Relaxed structures: I4/mcm Ta5Ge3(101) on P63/mmc Hf2S(10-10)

2 cells of Ta5Ge3(101) on 3 of Hf2S(10-10), with [010] along [1-210]; the film is strained by +3.5% and +0.2% in the plane and −1.4% along its normal. The learned potential PET-MAD placed the film on the substrate, for up to three pairs of terminations. DFT then relaxed up to 6 Å on each side of the interface, with the rest of the substrate held and the rest of the film rigid, and the same atoms of each slab alone.

The interface (36 Ge, 48 Hf, 24 S and 60 Ta atoms), relaxed in r2SCAN+rVV10:
168
Lattice="10.0973 0 0 0 11.71 0 0 0 38.4" pbc="T T F"
S 0.001 8.782 6.919
S 3.367 8.782 6.919
S 6.732 8.782 6.919
Hf 1.684 7.095 7.972
Hf 5.05 7.095 7.972
Hf 8.416 7.095 7.972
Hf 1.678 10.474 7.968
Hf 5.044 10.474 7.968
Hf 8.41 10.474 7.968
Hf 3.364 1.066 8.95
Hf 6.73 1.066 8.95
Hf 10.095 1.066 8.95
Hf 0.002 4.784 8.951
Hf 3.368 4.784 8.951
Hf 6.733 4.784 8.951
S 1.684 2.927 9.726
S 5.05 2.927 9.726
S 8.415 2.927 9.726
S 1.681 8.784 9.903
S 5.046 8.784 9.903
S 8.412 8.784 9.903
Hf 3.362 7.029 10.848
Hf 6.728 7.029 10.848
Hf 10.094 7.029 10.848
Hf 3.365 10.539 10.851
Hf 6.73 10.539 10.851
Hf 10.096 10.539 10.851
Hf 1.683 1.199 11.78
Hf 5.049 1.199 11.78
Hf 8.415 1.199 11.78
Hf 1.682 4.66 11.783
Hf 5.048 4.66 11.783
Hf 8.414 4.66 11.783
S 0 2.928 12.768
S 3.366 2.928 12.768
S 6.732 2.928 12.768
S 0 8.783 12.768
S 3.366 8.783 12.768
S 6.732 8.783 12.768
Hf 8.402 7.05 13.746
Hf 1.692 7.059 13.764
Hf 5.045 7.065 13.81
Hf 1.684 10.48 13.842
Hf 8.415 10.466 13.85
Hf 5.059 10.467 13.914
Hf 3.368 1.115 14.608
Hf 6.759 1.116 14.595
Hf 10.089 1.126 14.61
Hf 6.736 4.694 14.623
Hf 10.096 4.71 14.629
Hf 3.362 4.726 14.668
S 5.046 2.9 15.441
S 1.696 2.92 15.495
S 8.428 2.915 15.471
S 1.684 8.745 15.755
S 8.379 8.716 15.787
S 5.04 8.749 15.877
Hf 10.093 6.998 16.7
Hf 6.718 6.931 16.756
Hf 3.349 7.069 16.895
Hf 10.076 10.289 17.022
Hf 3.27 10.342 17.095
Hf 5.084 1.038 17.231
Hf 6.795 10.238 17.203
Hf 1.65 1.12 17.329
Hf 8.504 1.184 17.355
Hf 4.949 4.542 17.422
Hf 1.749 4.64 17.471
Hf 8.388 4.58 17.472
S 6.697 2.823 18.011
S 0.071 3.017 18.179
S 3.451 2.716 18.271
Ta 8.703 6.671 19.323
Ge 6.451 8.11 19.34
Ge 3.216 5.893 19.546
Ta 1.26 7.769 19.487
Ge 8.34 11.386 19.534
Ta 3.608 0.593 19.645
Ta 0.907 11.008 19.76
Ta 5.968 5.524 19.856
Ta 6.524 1.593 19.994
Ge 3.191 9.672 19.963
Ge 1.336 1.861 20.071
Ta 5.749 10.527 20.09
Ta 0.644 4.686 20.166
Ge 8.181 4.224 20.48
Ta 3.661 3.4 20.686
Ta 8.812 9.107 20.683
Ta 4.407 7.765 21.326
Ta 9.235 1.87 21.475
Ge 9.953 6.933 21.79
Ge 4.79 1.148 21.977
Ta 1.508 9.026 21.994
Ta 6.438 3.218 22.087
Ta 7.296 6.449 22.057
Ge 6.593 9.05 22.109
Ta 2.198 0.564 22.183
Ge 1.462 3.194 22.215
Ta 7.283 0.031 22.314
Ta 2.262 5.874 22.264
Ge 9.904 11.145 22.488
Ge 4.859 5.394 22.554
Ta 4.282 10.334 22.821
Ta 9.324 4.516 22.971
Ta 3.729 3.147 23.664
Ta 8.797 8.985 23.675
Ge 8.18 2.273 24.033
Ge 3.151 8.134 23.994
Ta 5.75 7.628 24.306
Ta 0.696 1.757 24.358
Ge 1.468 4.419 24.407
Ta 6.543 4.421 24.408
Ta 1.494 10.276 24.408
Ge 6.516 10.274 24.407
Ta 5.762 1.24 24.532
Ta 0.713 7.096 24.532
Ge 3.149 0.71 24.774
Ge 8.198 6.565 24.774
Ta 3.726 5.722 25.191
Ta 8.775 11.577 25.191
Ta 9.309 4.325 25.881
Ta 4.26 10.181 25.881
Ge 4.842 3.481 26.297
Ge 9.89 9.336 26.297
Ta 2.228 2.953 26.542
Ta 7.277 8.808 26.542
Ge 1.47 5.627 26.665
Ta 6.496 5.628 26.666
Ta 1.447 11.483 26.666
Ge 6.519 11.482 26.665
Ta 7.276 2.442 26.789
Ta 2.228 8.297 26.789
Ge 9.88 1.92 27.087
Ge 4.832 7.775 27.087
Ta 4.245 1.069 27.413
Ta 9.294 6.924 27.413
Ta 3.689 5.576 28.249
Ta 8.737 11.431 28.249
Ge 8.17 4.686 28.517
Ge 3.121 10.541 28.517
Ta 0.667 4.18 28.735
Ta 5.715 10.035 28.735
Ge 6.47 1.068 28.928
Ge 1.421 6.923 28.928
Ta 1.447 0.98 29.047
Ta 6.496 6.835 29.047
Ge 3.099 3.077 29.116
Ta 5.735 3.615 29.052
Ge 8.147 8.932 29.116
Ta 0.686 9.47 29.052
Ta 8.7 2.314 29.824
Ta 3.652 8.169 29.824
Ta 4.237 0.891 30.358
Ta 9.286 6.746 30.358
Ta 2.138 5.346 30.847
Ta 7.187 11.201 30.847
Ge 9.873 0.281 31.134
Ta 7.11 4.785 31.075
Ge 4.825 6.136 31.134
Ta 2.061 10.639 31.075
Ta 1.624 2.465 31.248
Ta 6.673 8.32 31.248
Ta 4.292 3.557 31.433
Ge 9.819 4.31 31.419
Ta 9.34 9.412 31.433
Ge 4.77 10.165 31.419
Ge 6.494 2.151 31.507
Ge 1.445 8.006 31.507

The strained slab of I4/mcm Ta5Ge3(101) alone (36 Ge and 60 Ta atoms), relaxed in r2SCAN+rVV10:
96
Lattice="10.0973 0 0 0 11.71 0 0 0 25.6" pbc="T T F"
Ta 3.736 0.605 6.927
Ge 1.521 1.999 6.859
Ge 3.274 5.733 6.926
Ta 8.785 6.46 6.927
Ge 6.57 7.854 6.859
Ge 8.323 11.588 6.926
Ta 6.401 1.696 7.127
Ta 1.353 7.551 7.127
Ge 8.296 3.896 7.28
Ta 5.952 5.226 7.278
Ge 3.248 9.751 7.279
Ta 0.903 11.081 7.278
Ta 0.854 4.704 7.463
Ta 5.902 10.559 7.463
Ta 3.782 3.277 7.997
Ta 8.83 9.132 7.997
Ta 9.421 1.852 8.521
Ta 4.373 7.707 8.521
Ge 4.88 1.131 9.241
Ge 9.929 6.986 9.241
Ta 2.238 0.576 9.308
Ta 6.542 3.222 9.28
Ta 7.287 6.43 9.308
Ta 1.494 9.077 9.28
Ge 1.532 3.126 9.407
Ge 6.581 8.981 9.407
Ta 7.301 0.016 9.559
Ta 2.252 5.871 9.559
Ge 4.862 5.352 9.838
Ge 9.911 11.207 9.838
Ta 9.378 4.465 10.069
Ta 4.33 10.32 10.069
Ta 3.757 3.123 10.947
Ta 8.805 8.978 10.947
Ge 8.219 2.264 11.247
Ge 3.171 8.119 11.247
Ta 0.716 1.747 11.598
Ta 5.765 7.602 11.598
Ge 1.487 4.402 11.669
Ta 6.562 4.404 11.67
Ta 1.513 10.259 11.67
Ge 6.535 10.257 11.669
Ta 5.781 1.223 11.794
Ta 0.732 7.078 11.794
Ge 3.168 0.693 12.036
Ge 8.217 6.548 12.036
Ta 3.745 5.704 12.453
Ta 8.794 11.559 12.453
Ta 9.328 4.308 13.143
Ta 4.279 10.163 13.143
Ge 4.861 3.463 13.559
Ge 9.909 9.318 13.559
Ta 2.248 2.936 13.804
Ta 7.296 8.791 13.804
Ge 1.489 5.61 13.927
Ta 6.515 5.611 13.928
Ta 1.466 11.466 13.928
Ge 6.538 11.465 13.927
Ta 7.296 2.425 14.051
Ta 2.247 8.28 14.051
Ge 9.899 1.902 14.349
Ge 4.851 7.758 14.349
Ta 4.264 1.052 14.675
Ta 9.313 6.906 14.675
Ta 3.708 5.558 15.511
Ta 8.756 11.413 15.511
Ge 8.189 4.669 15.779
Ge 3.14 10.524 15.779
Ta 0.686 4.162 15.997
Ta 5.735 10.017 15.997
Ge 6.489 1.051 16.19
Ge 1.44 6.906 16.19
Ta 1.466 0.962 16.308
Ta 5.754 3.598 16.314
Ta 6.515 6.817 16.308
Ta 0.706 9.453 16.314
Ge 3.118 3.059 16.378
Ge 8.167 8.914 16.378
Ta 8.72 2.296 17.086
Ta 3.671 8.151 17.086
Ta 4.256 0.873 17.62
Ta 9.305 6.728 17.62
Ta 2.158 5.328 18.109
Ta 7.206 11.183 18.109
Ta 7.129 4.767 18.337
Ta 2.08 10.622 18.337
Ge 9.893 0.264 18.396
Ge 4.844 6.119 18.396
Ta 1.643 2.448 18.51
Ta 6.692 8.303 18.51
Ta 4.311 3.539 18.695
Ge 9.838 4.293 18.681
Ta 9.36 9.394 18.695
Ge 4.79 10.148 18.681
Ge 6.513 2.134 18.769
Ge 1.464 7.989 18.769

The interface (36 Ge, 48 Hf, 24 S and 60 Ta atoms), relaxed in r2SCAN+rVV10:
168
Lattice="10.0973 0 0 0 11.71 0 0 0 38.4" pbc="T T F"
S 0.001 8.782 6.762
S 3.367 8.782 6.762
S 6.732 8.782 6.762
Hf 1.684 7.095 7.814
Hf 5.05 7.095 7.814
Hf 8.416 7.095 7.814
Hf 1.678 10.474 7.811
Hf 5.044 10.474 7.811
Hf 8.41 10.474 7.811
Hf 3.364 1.066 8.792
Hf 6.73 1.066 8.792
Hf 10.095 1.066 8.792
Hf 0.002 4.784 8.793
Hf 3.368 4.784 8.793
Hf 6.733 4.784 8.793
S 1.684 2.927 9.569
S 5.05 2.927 9.569
S 8.415 2.927 9.569
S 1.681 8.784 9.745
S 5.046 8.784 9.745
S 8.412 8.784 9.745
Hf 3.362 7.029 10.691
Hf 6.728 7.029 10.691
Hf 10.094 7.029 10.691
Hf 3.365 10.539 10.694
Hf 6.73 10.539 10.694
Hf 10.096 10.539 10.694
Hf 1.683 1.199 11.623
Hf 5.049 1.199 11.623
Hf 8.415 1.199 11.623
Hf 1.682 4.66 11.626
Hf 5.048 4.66 11.626
Hf 8.414 4.66 11.626
S 0 2.928 12.611
S 3.366 2.928 12.611
S 6.732 2.928 12.611
S 0 8.783 12.611
S 3.366 8.783 12.611
S 6.732 8.783 12.611
Hf 1.66 7.035 13.619
Hf 8.433 7.041 13.635
Hf 5.04 7.055 13.587
Hf 1.698 10.492 13.594
Hf 5.064 10.482 13.706
Hf 8.409 10.501 13.704
Hf 0.042 1.142 14.442
Hf 3.375 1.139 14.49
Hf 6.702 1.148 14.475
Hf 0.023 4.731 14.537
Hf 3.379 4.705 14.523
Hf 6.71 4.685 14.457
S 8.432 2.962 15.297
S 1.7 2.912 15.429
S 5.036 2.972 15.457
S 1.619 8.735 15.585
S 5.041 8.695 15.708
S 8.436 8.74 15.674
Hf 6.747 6.94 16.348
Hf 0.066 10.515 16.501
Hf 3.193 7.014 16.552
Hf 3.414 10.425 16.561
Hf 8.427 1.183 17.058
Hf 6.828 10.282 17.197
Hf 1.774 1.081 17.342
Hf 5.065 1.171 17.273
Hf 8.345 4.582 17.274
Hf 1.637 4.609 17.394
Hf 10.053 7.26 17.445
Hf 5.014 4.721 17.514
S 6.794 2.749 18.184
S 10.094 2.843 18.171
S 3.36 2.816 18.271
Ta 5.035 8.128 18.422
Ge 9.14 9.561 18.87
Ge 7.39 6.541 19.179
Ta 9.739 0.385 19.299
Ta 4.508 10.952 19.276
Ta 1.703 9.478 19.495
Ta 2.319 6.509 19.637
Ta 9.711 5.095 19.724
Ta 7.008 0.74 19.756
Ge 2.215 0.375 20.005
Ge 4.192 4.677 20.107
Ta 1.691 3.157 20.19
Ta 6.789 4.029 20.212
Ta 6.825 9.289 20.191
Ta 4.469 1.91 20.665
Ge 4.043 8.793 20.682
Ge 9.088 2.755 20.774
Ta 9.682 7.802 20.765
Ta 5.287 6.589 21.533
Ta 0.255 0.619 21.906
Ge 5.671 11.455 21.896
Ge 0.737 5.716 22.034
Ta 2.359 7.719 22.232
Ge 7.505 7.819 22.246
Ta 7.243 1.877 22.301
Ge 2.474 1.956 22.343
Ta 8.197 5.255 22.254
Ta 3.067 10.944 22.273
Ta 3.134 4.679 22.493
Ge 0.679 9.793 22.516
Ta 8.162 10.535 22.457
Ge 5.765 4.194 22.804
Ta 0.151 3.315 23.149
Ta 5.213 9.117 23.139
Ta 4.665 1.882 23.815
Ta 9.691 7.741 23.844
Ge 4.071 6.891 24.175
Ge 9.091 1.091 24.268
Ta 1.64 0.524 24.46
Ta 6.689 6.379 24.46
Ge 2.394 3.193 24.58
Ta 7.47 3.195 24.581
Ge 7.443 9.048 24.58
Ta 2.421 9.05 24.581
Ta 6.689 0.014 24.705
Ta 1.64 5.869 24.705
Ge 9.125 5.339 24.947
Ge 4.076 11.194 24.947
Ta 4.653 4.496 25.364
Ta 9.701 10.351 25.364
Ta 0.138 3.099 26.054
Ta 5.187 8.954 26.054
Ge 5.768 2.255 26.47
Ge 0.72 8.11 26.47
Ta 3.155 1.727 26.715
Ta 8.204 7.582 26.715
Ge 2.41 4.428 26.832
Ta 7.392 4.44 26.838
Ta 2.344 10.295 26.838
Ge 7.459 10.283 26.832
Ta 8.205 1.242 26.948
Ta 3.157 7.097 26.948
Ge 0.7 0.719 27.241
Ge 5.749 6.574 27.241
Ta 0.128 5.697 27.599
Ta 5.177 11.552 27.599
Ta 4.609 4.359 28.384
Ta 9.658 10.214 28.384
Ge 9.1 3.433 28.66
Ge 4.051 9.288 28.66
Ta 1.612 3.015 28.928
Ta 6.661 8.87 28.928
Ge 2.382 5.751 29.081
Ge 7.431 11.606 29.081
Ta 6.666 2.488 29.221
Ta 7.44 5.631 29.151
Ta 1.617 8.343 29.221
Ta 2.392 11.486 29.151
Ge 4.046 1.899 29.456
Ge 9.095 7.754 29.456
Ta 9.75 1.099 30.035
Ta 4.701 6.954 30.035
Ta 0.085 5.465 30.459
Ta 5.133 11.32 30.459
Ta 3.08 4.125 30.978
Ta 8.129 9.98 30.978
Ge 5.728 4.668 31.137
Ge 0.68 10.523 31.137
Ta 8.161 3.597 31.241
Ta 3.112 9.452 31.241
Ta 2.282 1.094 31.337
Ta 7.33 6.949 31.337
Ge 7.37 0.953 31.437
Ge 2.322 6.808 31.437
Ge 0.7 3.135 31.667
Ge 5.749 8.991 31.667

The strained slab of I4/mcm Ta5Ge3(101) alone (36 Ge and 60 Ta atoms), relaxed in r2SCAN+rVV10:
96
Lattice="10.0973 0 0 0 11.71 0 0 0 25.92" pbc="T T F"
Ta 0.153 0.592 6.593
Ta 5.203 6.447 6.593
Ge 2.572 0.8 7.327
Ge 4.078 4.263 7.33
Ge 7.621 6.656 7.327
Ge 9.127 10.118 7.331
Ge 9.004 2.605 7.534
Ge 3.954 8.46 7.53
Ta 9.678 5.127 7.606
Ta 4.629 10.982 7.606
Ta 7.377 0.386 7.688
Ta 2.329 6.241 7.688
Ta 6.758 4.077 7.828
Ta 1.709 9.931 7.828
Ta 1.653 3.328 7.996
Ta 6.701 9.182 7.996
Ta 4.69 2.012 8.614
Ta 9.739 7.867 8.614
Ta 0.201 0.637 9.202
Ta 5.25 6.493 9.202
Ta 7.478 2.006 9.831
Ge 0.765 5.779 9.839
Ta 2.43 7.861 9.83
Ge 5.814 11.633 9.839
Ta 8.176 5.269 9.921
Ta 3.127 11.124 9.921
Ge 2.431 1.942 9.995
Ge 7.479 7.797 9.995
Ta 3.161 4.624 10.129
Ta 8.209 10.479 10.129
Ge 5.768 4.093 10.397
Ge 0.719 9.948 10.397
Ta 0.167 3.275 10.66
Ta 5.216 9.13 10.661
Ta 4.655 1.897 11.541
Ta 9.703 7.752 11.541
Ge 9.117 1.062 11.848
Ge 4.069 6.917 11.847
Ta 1.633 0.52 12.131
Ta 6.682 6.375 12.131
Ge 2.387 3.189 12.251
Ta 7.462 3.191 12.252
Ta 2.413 9.046 12.252
Ge 7.436 9.044 12.251
Ta 6.681 0.01 12.376
Ta 1.633 5.865 12.376
Ge 9.117 5.335 12.618
Ge 4.069 11.19 12.618
Ta 4.645 4.491 13.036
Ta 9.694 10.346 13.036
Ta 0.131 3.095 13.726
Ta 5.179 8.95 13.726
Ge 5.761 2.25 14.141
Ge 0.712 8.105 14.141
Ta 3.148 1.723 14.386
Ta 8.196 7.578 14.386
Ge 2.403 4.424 14.503
Ta 7.385 4.435 14.51
Ta 2.336 10.29 14.51
Ge 7.451 10.279 14.503
Ta 8.198 1.238 14.619
Ta 3.149 7.093 14.619
Ge 0.693 0.714 14.913
Ge 5.741 6.569 14.913
Ta 0.121 5.692 15.27
Ta 5.169 11.547 15.27
Ta 4.601 4.354 16.055
Ta 9.65 10.209 16.055
Ge 9.092 3.428 16.331
Ge 4.043 9.283 16.331
Ta 1.605 3.011 16.599
Ta 6.653 8.866 16.599
Ta 7.433 5.627 16.823
Ge 2.374 5.747 16.752
Ta 2.384 11.482 16.823
Ge 7.423 11.601 16.752
Ta 6.659 2.483 16.893
Ta 1.61 8.338 16.893
Ge 4.039 1.895 17.128
Ge 9.087 7.75 17.128
Ta 9.742 1.094 17.706
Ta 4.694 6.949 17.706
Ta 0.077 5.46 18.13
Ta 5.126 11.315 18.13
Ta 3.073 4.121 18.649
Ta 8.121 9.976 18.649
Ge 5.721 4.664 18.808
Ge 0.672 10.519 18.808
Ta 8.153 3.593 18.913
Ta 3.105 9.448 18.913
Ta 2.274 1.09 19.008
Ta 7.323 6.945 19.008
Ge 7.363 0.948 19.108
Ge 2.314 6.803 19.108
Ge 0.692 3.131 19.338
Ge 5.741 8.986 19.338

The interface (36 Ge, 48 Hf, 24 S and 60 Ta atoms), relaxed in r2SCAN+rVV10:
168
Lattice="10.0973 0 0 0 11.71 0 0 0 38.4" pbc="T T F"
S 0.001 8.782 6.622
S 3.367 8.782 6.622
S 6.732 8.782 6.622
Hf 1.684 7.095 7.675
Hf 5.05 7.095 7.675
Hf 8.416 7.095 7.675
Hf 1.678 10.474 7.671
Hf 5.044 10.474 7.671
Hf 8.41 10.474 7.671
Hf 3.364 1.066 8.653
Hf 6.73 1.066 8.653
Hf 10.095 1.066 8.653
Hf 0.002 4.784 8.654
Hf 3.368 4.784 8.654
Hf 6.733 4.784 8.654
S 1.684 2.927 9.429
S 5.05 2.927 9.429
S 8.415 2.927 9.429
S 1.681 8.784 9.606
S 5.046 8.784 9.606
S 8.412 8.784 9.606
Hf 3.362 7.029 10.552
Hf 6.728 7.029 10.552
Hf 10.094 7.029 10.552
Hf 3.365 10.539 10.555
Hf 6.73 10.539 10.555
Hf 10.096 10.539 10.555
Hf 1.683 1.199 11.484
Hf 5.049 1.199 11.484
Hf 8.415 1.199 11.484
Hf 1.682 4.66 11.486
Hf 5.048 4.66 11.486
Hf 8.414 4.66 11.486
S 0 2.928 12.472
S 3.366 2.928 12.472
S 6.732 2.928 12.472
S 0 8.783 12.472
S 3.366 8.783 12.472
S 6.732 8.783 12.472
Hf 1.681 10.51 13.435
Hf 1.697 7.089 13.494
Hf 5.058 7.11 13.549
Hf 5.06 10.532 13.526
Hf 8.398 7.088 13.595
Hf 8.412 10.498 13.554
Hf 6.683 4.712 14.242
Hf 6.742 1.137 14.335
Hf 0.016 4.742 14.315
Hf 3.377 4.752 14.315
Hf 3.301 1.147 14.371
Hf 0.054 1.169 14.37
S 8.422 2.947 15.113
S 5 2.933 15.159
S 1.694 2.958 15.305
S 1.74 8.827 15.485
S 5.12 8.921 15.488
S 8.372 8.803 15.599
Hf 0.054 7.172 16.528
Hf 3.534 7.193 16.529
Hf 0.024 10.543 16.469
Hf 3.376 10.559 16.518
Hf 8.264 4.835 16.84
Hf 5.046 1.219 17.035
Hf 5.143 4.709 17.008
Hf 6.774 10.353 17.025
Hf 8.452 1.329 17.066
Hf 1.829 4.822 17.105
Hf 1.632 1.16 17.657
S 6.754 3 17.714
S 10.036 3.477 17.842
S 3.295 3.043 18.022
Hf 7.126 7.256 18.34
Ge 4.828 8.715 18.812
Ge 1.739 6.809 18.914
Ta 9.832 8.537 19.145
Ge 6.721 0.426 19.163
Ta 9.251 11.256 19.175
Ta 9.489 5.553 19.407
Ta 4.291 6.064 19.371
Ta 4.272 11.255 19.42
Ge 9.612 2.054 19.517
Ta 5.16 2.63 19.508
Ge 1.684 10.686 19.518
Ge 6.759 5.025 19.874
Ta 2.289 4.079 20.195
Ta 7.141 9.729 20.182
Ta 2.778 8.525 20.759
Ta 7.729 2.676 21.143
Ge 8.361 7.597 21.165
Ge 3.313 1.812 21.334
Ta 0.751 1.192 21.533
Ge 0.014 3.929 21.5
Ta 5.753 7.198 21.504
Ta 10.077 9.704 21.512
Ta 4.973 3.993 21.63
Ge 4.968 9.777 21.559
Ta 5.722 0.711 21.699
Ta 0.7 6.642 21.697
Ge 8.376 0.15 21.978
Ge 3.313 6.162 22.03
Ta 7.824 5.282 22.439
Ta 2.739 11.069 22.376
Ta 2.235 3.883 23.097
Ta 7.259 9.703 23.128
Ge 1.644 8.858 23.484
Ge 6.679 3.09 23.623
Ta 9.313 2.52 23.713
Ge 10.078 5.162 23.836
Ta 4.24 8.367 23.762
Ta 0 10.977 23.843
Ta 5.03 5.201 23.883
Ge 4.995 11.023 23.851
Ta 4.254 2.004 24.006
Ta 9.313 7.829 23.974
Ge 1.636 1.479 24.237
Ge 6.685 7.334 24.237
Ta 7.262 0.635 24.654
Ta 2.213 6.49 24.654
Ta 7.796 5.094 25.344
Ta 2.747 10.949 25.344
Ge 3.329 4.249 25.76
Ge 8.377 10.104 25.76
Ta 0.715 3.722 26.005
Ta 5.764 9.577 26.005
Ge 5.006 0.541 26.128
Ta 10.032 0.542 26.129
Ta 4.983 6.397 26.129
Ge 10.055 6.396 26.128
Ta 5.764 3.211 26.252
Ta 0.715 9.066 26.252
Ge 8.376 2.688 26.496
Ge 3.327 8.543 26.496
Ta 2.741 1.855 26.859
Ta 7.789 7.71 26.859
Ta 7.229 0.484 27.677
Ta 2.181 6.339 27.677
Ge 6.681 5.503 27.977
Ge 1.632 11.358 27.977
Ta 9.287 5.005 28.269
Ta 4.238 10.86 28.269
Ge 4.963 1.855 28.415
Ge 10.012 7.71 28.415
Ta 10.021 1.749 28.51
Ta 4.255 4.374 28.461
Ta 4.972 7.604 28.51
Ta 9.303 10.229 28.461
Ge 1.596 3.866 28.566
Ge 6.645 9.721 28.566
Ta 7.208 3.118 29.176
Ta 2.159 8.973 29.176
Ta 2.684 1.702 29.791
Ta 7.732 7.557 29.791
Ta 5.799 0.438 30.372
Ta 0.751 6.293 30.372
Ta 5.684 5.455 30.548
Ta 0.636 11.31 30.548
Ta 0.023 3.35 30.663
Ta 5.072 9.205 30.663
Ta 2.825 4.453 30.837
Ta 7.874 10.308 30.837
Ge 8.545 1.135 30.891
Ge 3.496 6.99 30.891
Ge 8.391 5.31 31.087
Ge 3.342 11.165 31.087
Ge 4.718 2.806 31.242
Ge 9.766 8.661 31.242
Ta 7.154 3.134 31.792
Ta 2.105 8.989 31.792

The strained slab of I4/mcm Ta5Ge3(101) alone (36 Ge and 60 Ta atoms), relaxed in r2SCAN+rVV10:
96
Lattice="10.0973 0 0 0 11.71 0 0 0 25.92" pbc="T T F"
Ge 6.739 0.581 6.623
Ge 1.691 6.437 6.623
Ge 0.077 2.723 6.754
Ge 5.125 8.579 6.754
Ta 5.079 2.568 6.909
Ta 0.03 8.424 6.909
Ta 9.343 0.116 7.015
Ta 4.294 5.971 7.015
Ge 6.716 4.883 7.227
Ta 9.405 5.433 7.24
Ge 1.667 10.737 7.227
Ta 4.356 11.288 7.24
Ta 2.26 4.059 7.788
Ta 7.308 9.914 7.788
Ta 7.815 2.601 8.254
Ta 2.767 8.456 8.254
Ge 3.321 1.783 8.787
Ge 8.37 7.638 8.787
Ta 0.719 1.21 9.045
Ta 5.768 7.066 9.045
Ge 10.077 3.819 9.142
Ta 4.981 3.909 9.081
Ge 5.028 9.674 9.142
Ta 10.03 9.763 9.082
Ta 5.75 0.711 9.276
Ta 0.701 6.566 9.276
Ge 8.383 0.254 9.595
Ge 3.334 6.109 9.595
Ta 7.839 5.202 9.877
Ta 2.79 11.058 9.877
Ta 2.232 3.855 10.673
Ta 7.28 9.71 10.673
Ge 6.703 2.987 11.001
Ge 1.655 8.842 11.001
Ta 9.3 2.471 11.321
Ta 4.252 8.326 11.321
Ta 5.071 5.104 11.414
Ge 10.046 5.135 11.401
Ta 0.022 10.959 11.414
Ge 4.998 10.99 11.401
Ta 4.273 1.967 11.539
Ta 9.322 7.822 11.539
Ge 1.641 1.449 11.781
Ge 6.69 7.304 11.781
Ta 7.267 0.605 12.199
Ta 2.218 6.46 12.199
Ta 7.801 5.064 12.889
Ta 2.752 10.919 12.889
Ge 3.333 4.219 13.305
Ge 8.382 10.074 13.305
Ta 0.72 3.692 13.549
Ta 5.769 9.547 13.549
Ge 5.011 0.511 13.673
Ta 10.037 0.512 13.674
Ta 4.988 6.367 13.674
Ge 10.059 6.366 13.673
Ta 5.768 3.181 13.796
Ta 0.72 9.036 13.796
Ge 8.381 2.658 14.041
Ge 3.332 8.513 14.041
Ta 2.746 1.825 14.403
Ta 7.794 7.68 14.403
Ta 7.234 0.454 15.221
Ta 2.185 6.309 15.221
Ge 6.686 5.473 15.521
Ge 1.637 11.328 15.521
Ta 9.291 4.974 15.813
Ta 4.243 10.829 15.813
Ge 4.968 1.825 15.96
Ta 4.259 4.344 16.006
Ge 10.016 7.679 15.96
Ta 9.308 10.199 16.006
Ta 10.025 1.719 16.055
Ge 1.601 3.836 16.111
Ta 4.977 7.574 16.055
Ge 6.65 9.691 16.111
Ta 7.213 3.088 16.721
Ta 2.164 8.943 16.721
Ta 2.689 1.672 17.335
Ta 7.737 7.527 17.335
Ta 5.804 0.408 17.917
Ta 0.755 6.263 17.917
Ta 5.689 5.425 18.093
Ta 0.64 11.28 18.093
Ta 0.028 3.32 18.207
Ta 5.077 9.175 18.207
Ge 8.55 1.105 18.436
Ta 2.83 4.423 18.381
Ge 3.501 6.96 18.436
Ta 7.878 10.278 18.381
Ge 8.396 5.28 18.631
Ge 3.347 11.135 18.631
Ge 4.723 2.776 18.787
Ge 9.771 8.631 18.787
Ta 7.159 3.104 19.336
Ta 2.11 8.959 19.336
